Relaxed structures from a DFT study of these cases:
- C in place of one Rh atom 0.5 Å below the Si-terminated MnP-type RhSi(011) surface; axes b < a < c
- C in place of one Rh atom 0.8 Å below the Si-terminated MnP-type RhSi(011) surface; axes b < a < c
- C in place of one Rh atom 3.3 Å below the Si-terminated MnP-type RhSi(011) surface; axes b < a < c

They can include metastable forms, forms that only their symmetry keeps from distorting, and reference structures, such as a clean host or a free molecule. Many lattices were held, and may come from another functional. Learned potentials proposed many of the starting structures, and made any amorphous part.

A slab (1 C, 31 Rh and 32 Si atoms), relaxed in rev-vdW-DF2 with the first 20 atoms held:
64
Lattice="9.0261 0 0 -2.1576 8.7645 0 0 0 23.6" pbc="T T F"
Si 0.008 1.305 5.5
Si 6.682 4.062 5.5
Si 3.442 5.688 5.5
Si 1.09 8.444 5.5
Rh -0.078 3.615 6.226
Rh 4.418 3.594 6.226
Rh -1.174 7.976 6.226
Rh 3.356 7.998 6.226
Rh 2.271 1.739 6.491
Rh 6.801 1.761 6.491
Rh 1.209 6.143 6.491
Rh 5.705 6.121 6.491
Si 4.537 1.292 7.217
Si 2.185 4.05 7.217
Si -1.054 5.675 7.217
Si 5.619 8.432 7.217
Si 1.077 0.468 8.293
Si 7.751 3.225 8.293
Si 4.511 4.85 8.293
Si 2.159 7.607 8.293
Rh 5.498 2.738 9.049
Rh 1.017 2.765 9.06
Rh -0.09 7.115 9.067
Rh 4.456 7.148 9.058
Rh 3.349 0.875 9.284
Rh 7.897 0.924 9.285
Rh 2.302 5.306 9.272
Rh 6.788 5.257 9.294
Si 5.637 0.451 9.999
Si 3.256 3.182 9.988
Si 0.046 4.824 10.002
Si 6.699 7.58 10.014
Si -0.189 2.375 11.116
Si 5.579 4.008 11.096
Si 3.227 6.767 11.095
Si -0.006 8.405 11.11
Rh 6.572 1.91 11.826
Rh 0.954 6.288 11.822
Rh 5.5 6.317 11.829
Rh 2.068 1.939 11.863
Rh 4.413 0.048 12.008
Rh 8.951 0.091 12.041
Rh 7.831 4.435 12.003
Rh 3.328 4.475 11.992
Si 4.345 2.383 12.742
Si 1.076 3.963 12.82
Si -1.253 6.773 12.767
Si 4.519 8.401 12.794
Si 4.315 5.767 13.89
Si 1.176 7.514 13.948
Si 6.606 3.14 13.986
Si 0.99 1.558 14.107
Rh 3.316 1.061 14.515
Rh 2.075 5.316 14.511
Rh 6.666 5.499 14.45
Rh 7.69 0.976 14.578
C 4.758 2.792 14.616
Rh -0.222 3.572 14.732
Rh 3.412 7.864 14.806
Rh -1.055 7.976 14.814
Si 3.082 3.372 15.187
Si 5.697 7.478 15.242
Si -0.108 5.837 15.362
Si 5.558 1.331 15.556

A slab (1 C, 31 Rh and 32 Si atoms), relaxed in rev-vdW-DF2 with the first 20 atoms held:
64
Lattice="9.0261 0 0 -2.1576 8.7645 0 0 0 23.6" pbc="T T F"
Si 0.008 1.305 5.5
Si 6.682 4.062 5.5
Si 3.442 5.688 5.5
Si 1.09 8.444 5.5
Rh -0.078 3.615 6.226
Rh 4.418 3.594 6.226
Rh -1.174 7.976 6.226
Rh 3.356 7.998 6.226
Rh 2.271 1.739 6.491
Rh 6.801 1.761 6.491
Rh 1.209 6.143 6.491
Rh 5.705 6.121 6.491
Si 4.537 1.292 7.217
Si 2.185 4.05 7.217
Si -1.054 5.675 7.217
Si 5.619 8.432 7.217
Si 1.077 0.468 8.293
Si 7.751 3.225 8.293
Si 4.511 4.85 8.293
Si 2.159 7.607 8.293
Rh 5.489 2.743 9.043
Rh 1.026 2.767 9.058
Rh -0.097 7.127 9.064
Rh 4.457 7.15 9.063
Rh 3.351 0.876 9.297
Rh 7.901 0.922 9.268
Rh 2.312 5.31 9.264
Rh 6.781 5.263 9.269
Si 5.635 0.437 9.993
Si 3.26 3.185 10.008
Si 0.06 4.839 9.965
Si 6.686 7.568 10.037
Si -0.176 2.376 11.1
Si 5.579 4.025 11.088
Si 3.25 6.78 11.133
Si -0.006 8.421 11.121
Rh 6.572 1.911 11.742
Rh 0.958 6.304 11.803
Rh 2.058 1.966 11.867
Rh 5.509 6.318 11.891
Rh 4.413 0.069 12.021
Rh 3.331 4.498 11.999
Rh 7.84 4.464 11.957
Rh 8.946 0.088 12.058
Si 1.072 4.027 12.833
Si -1.257 6.741 12.779
Si 4.503 8.374 12.821
Si 4.404 2.478 12.877
Si 7.074 3.048 13.788
Si 0.92 1.413 14.021
Si 1.197 7.519 13.956
Si 4.418 5.078 14.104
Rh 3.267 1.12 14.444
Rh 7.695 0.947 14.605
C 5.421 3.537 14.588
Rh 2.15 5.328 14.61
Rh 6.774 5.359 14.56
Rh -1.115 7.887 14.809
Rh 3.352 8.028 14.822
Rh 0.062 3.538 14.92
Si 5.559 7.33 15.132
Si 5.417 1.725 15.249
Si 2.384 3.099 15.288
Si -0.062 5.871 15.388

A slab (1 C, 31 Rh and 32 Si atoms), relaxed in rev-vdW-DF2 with the first 20 atoms held:
64
Lattice="9.0261 0 0 -2.1576 8.7645 0 0 0 23.6" pbc="T T F"
Si 0.008 1.305 5.5
Si 6.682 4.062 5.5
Si 3.442 5.688 5.5
Si 1.09 8.444 5.5
Rh -0.078 3.615 6.226
Rh 4.418 3.594 6.226
Rh -1.174 7.976 6.226
Rh 3.356 7.998 6.226
Rh 2.271 1.739 6.491
Rh 6.801 1.761 6.491
Rh 1.209 6.143 6.491
Rh 5.705 6.121 6.491
Si 4.537 1.292 7.217
Si 2.185 4.05 7.217
Si -1.054 5.675 7.217
Si 5.619 8.432 7.217
Si 1.077 0.468 8.293
Si 7.751 3.225 8.293
Si 4.511 4.85 8.293
Si 2.159 7.607 8.293
Rh -0.103 7.125 9.032
Rh 5.498 2.738 9.062
Rh 1.018 2.767 9.055
Rh 4.464 7.146 9.061
Rh 3.348 0.877 9.28
Rh 7.905 0.922 9.28
Rh 2.308 5.302 9.276
Rh 6.779 5.262 9.278
Si 5.644 0.45 9.978
Si 3.256 3.191 10.008
Si 0.04 4.837 9.969
Si 6.7 7.577 10.024
Si -0.2 2.38 11.107
Si 5.565 4.033 11.104
Si 3.234 6.766 11.105
Si -0.021 8.406 11.099
Rh 2.074 1.947 11.842
Rh 6.55 1.929 11.794
Rh 0.954 6.308 11.771
Rh 5.496 6.338 11.835
Rh 4.404 0.048 11.938
Rh 8.961 0.106 12.044
Rh 7.819 4.46 11.98
Rh 3.32 4.504 12.074
Si 4.319 2.34 12.75
Si 1.07 4.037 12.699
Si -1.229 6.749 12.762
Si 4.499 8.424 12.784
Si 6.722 3.196 13.922
Si 4.221 5.85 13.959
Si 0.986 1.641 14.092
Si 1.213 7.199 14.082
Rh 3.28 0.931 14.382
Rh 7.68 1.077 14.504
Rh 6.612 5.517 14.474
Rh 4.409 3.593 14.722
Rh -0.019 3.737 14.697
Rh -1.157 8.063 14.702
Rh 3.392 7.953 14.815
Si 5.642 7.563 15.235
Si 5.402 1.522 15.309
Si 2.252 4.136 15.347
C 1.145 5.588 15.356
Si -0.527 6.093 15.728

A slab (1 C, 31 Rh and 32 Si atoms), relaxed in rev-vdW-DF2 with the first 20 atoms held:
64
Lattice="9.0261 0 0 -2.1576 8.7645 0 0 0 23.6" pbc="T T F"
Si 0.008 1.305 5.5
Si 6.682 4.062 5.5
Si 3.442 5.688 5.5
Si 1.09 8.444 5.5
Rh -0.078 3.615 6.226
Rh 4.418 3.594 6.226
Rh -1.174 7.976 6.226
Rh 3.356 7.998 6.226
Rh 2.271 1.739 6.491
Rh 6.801 1.761 6.491
Rh 1.209 6.143 6.491
Rh 5.705 6.121 6.491
Si 4.537 1.292 7.217
Si 2.185 4.05 7.217
Si -1.054 5.675 7.217
Si 5.619 8.432 7.217
Si 1.077 0.468 8.293
Si 7.751 3.225 8.293
Si 4.511 4.85 8.293
Si 2.159 7.607 8.293
Rh -0.097 7.118 9.034
Rh 5.504 2.739 9.074
Rh 1.018 2.77 9.054
Rh 4.453 7.15 9.059
Rh 3.349 0.888 9.265
Rh 7.908 0.918 9.293
Rh 2.309 5.299 9.268
Rh 6.776 5.259 9.281
Si 5.644 0.447 9.98
Si 3.274 3.209 10.025
Si 0.036 4.812 9.964
Si 6.692 7.559 10.026
Si -0.18 2.365 11.124
Si 5.609 3.987 11.137
Si 3.269 6.73 11.12
Si -0.015 8.407 11.065
Rh 0.975 6.283 11.716
Rh 2.092 1.945 11.804
Rh 6.581 1.886 11.866
Rh 5.517 6.299 11.874
Rh 4.409 0.058 11.987
Rh 7.86 4.433 12.013
Rh 8.979 0.057 12.055
Rh 3.374 4.465 12.142
Si 4.35 2.329 12.822
Si 1.111 4.036 12.792
Si -1.249 6.713 12.82
Si 4.5 8.328 12.862
Si 1.182 7.508 13.734
Si 1.028 1.395 13.97
Si 6.936 3.112 13.973
Si 4.442 5.735 14.04
Rh 7.753 0.867 14.559
Rh 6.837 5.4 14.641
Rh 3.411 0.986 14.65
Rh 4.609 3.517 14.84
Rh -1.006 7.928 14.82
Rh 0.144 3.578 14.852
Rh 3.45 7.751 15.058
Si 2.364 3.086 15.238
Si 5.625 1.415 15.361
C 1.759 6.766 15.353
Si 5.789 7.391 15.394
Si 0.181 5.849 15.468

A slab (1 C, 31 Rh and 32 Si atoms), relaxed in rev-vdW-DF2 with the first 20 atoms held:
64
Lattice="9.0261 0 0 -2.1576 8.7645 0 0 0 23.6" pbc="T T F"
Si 0.008 1.305 5.5
Si 6.682 4.062 5.5
Si 3.442 5.688 5.5
Si 1.09 8.444 5.5
Rh -0.078 3.615 6.226
Rh 4.418 3.594 6.226
Rh -1.174 7.976 6.226
Rh 3.356 7.998 6.226
Rh 2.271 1.739 6.491
Rh 6.801 1.761 6.491
Rh 1.209 6.143 6.491
Rh 5.705 6.121 6.491
Si 4.537 1.292 7.217
Si 2.185 4.05 7.217
Si -1.054 5.675 7.217
Si 5.619 8.432 7.217
Si 1.077 0.468 8.293
Si 7.751 3.225 8.293
Si 4.511 4.85 8.293
Si 2.159 7.607 8.293
Rh 1.019 2.769 9.048
Rh -0.083 7.108 9.043
Rh 5.499 2.724 9.07
Rh 4.448 7.151 9.065
Rh 3.316 0.895 9.218
Rh 7.89 0.929 9.268
Rh 2.326 5.288 9.285
Rh 6.779 5.251 9.267
Si 5.608 0.446 9.947
Si 3.297 3.176 10.026
Si 0.046 4.813 9.974
Si 6.722 7.582 9.997
Si -0.182 2.338 11.093
Si 0.066 8.349 11.097
Si 5.591 3.955 11.166
Si 3.215 6.87 11.167
Rh 2.136 1.887 11.741
Rh 5.561 6.305 11.745
C 5.409 0.063 11.808
Rh 0.986 6.278 11.767
Rh 6.622 1.923 11.877
Rh 7.895 4.387 12.002
Rh 3.347 4.553 11.976
Rh -0.008 0.061 12.063
Si 4.187 1.218 12.61
Si 1.16 3.944 12.832
Si -1.204 6.66 12.824
Si 4.695 8.242 12.922
Si 4.654 5.566 13.898
Si 1.196 1.103 13.997
Si 7.233 2.87 13.984
Rh 4.792 3.109 14.03
Si 1.438 7.175 13.966
Rh 6.942 5.145 14.644
Rh 3.511 0.651 14.75
Rh 2.434 5.047 14.685
Rh 7.988 0.673 14.764
Rh -0.831 7.612 14.935
Rh 3.674 7.603 14.931
Rh 0.337 3.244 14.95
Si 5.75 1.223 15.183
Si 2.668 2.798 15.184
Si 0.186 5.545 15.392
Si 5.931 7.154 15.436
